Computed properties of Mg2F2IBr (P-3m1)

This crystal was derived from MgFBr (P63/mmc; itself a randomly generated crystal) by making a 2 + 2 superlattice of Br and I (0001) planes (on the ordered crystal's own axes).

Structure relaxed by r2SCAN in the program VASP. Also run on that structure: the hybrid HSE06@PBE (GPAW). Relaxed separately: PBEsol (GPAW) and the machine-learned potential SevenNet-l3i5.

Computing times, on virtual CPUs of a shared Intel Xeon server
Method | k-points | One run
r2SCAN (VASP) | 6×6×2 | not given
r2SCAN (GPAW) | 6×6×2 | 5.1 min on 4 CPUs
PBEsol (GPAW) | 6×6×2 | 2.8 min on 2 CPUs
HSE06@PBE (GPAW) | 4×4×1 | 87 s on 4 CPUs
SevenNet-l3i5 | n/a | under 1 s on 1 CPU
One run is the wall time to compute the 12-atom cell from scratch, at fixed geometry with those k-points, plus any analysis of its bands, orbitals and charges, which differs between methods.

A machine-learned potential finds that this structure, once disturbed, distorts and gains at least 43 meV per atom. Spin-orbit coupling is left out of the properties listed below, though the crystal holds I. The formation energy's elemental references include the Br2 molecule and the I2 molecule.

Property | r2SCAN | HSE06@PBE | PBEsol | SevenNet-l3i5
Band gap (eV) | 4.11 | 4.54 | 3.36 | n/a
Formation energy (eV/atom) | −2.541 | n/a | −2.297 | −2.296
Volume per atom (Å³) | 25.37 | n/a | 25.41 | 26.90
Harmonic-mean electron mass (m_e) | 0.392 | n/a | 0.367 | n/a
Harmonic-mean hole mass (m_e) | 1.79 | n/a | 1.64 | n/a

In r2SCAN the gap is direct in this ordered cell; the valence edge is mainly I p and Br p; the conduction edge is mainly Mg s and Br s.

At 0 K, SevenNet-l3i5 finds almost no stiffness against one strain.

Trigonal, P-3m1 (No. 164), with a = 4.859 Å, c = 14.886 Å
F 1a (0, 0, 0), 1b (0, 0, 1/2), 2c (0, 0, 0.2483)
Mg 2c (0, 0, 0.1242), 2c (0, 0, 0.3742)
I 2d (2/3, 1/3, 0.3725)
Br 2d (1/3, 2/3, 0.1237)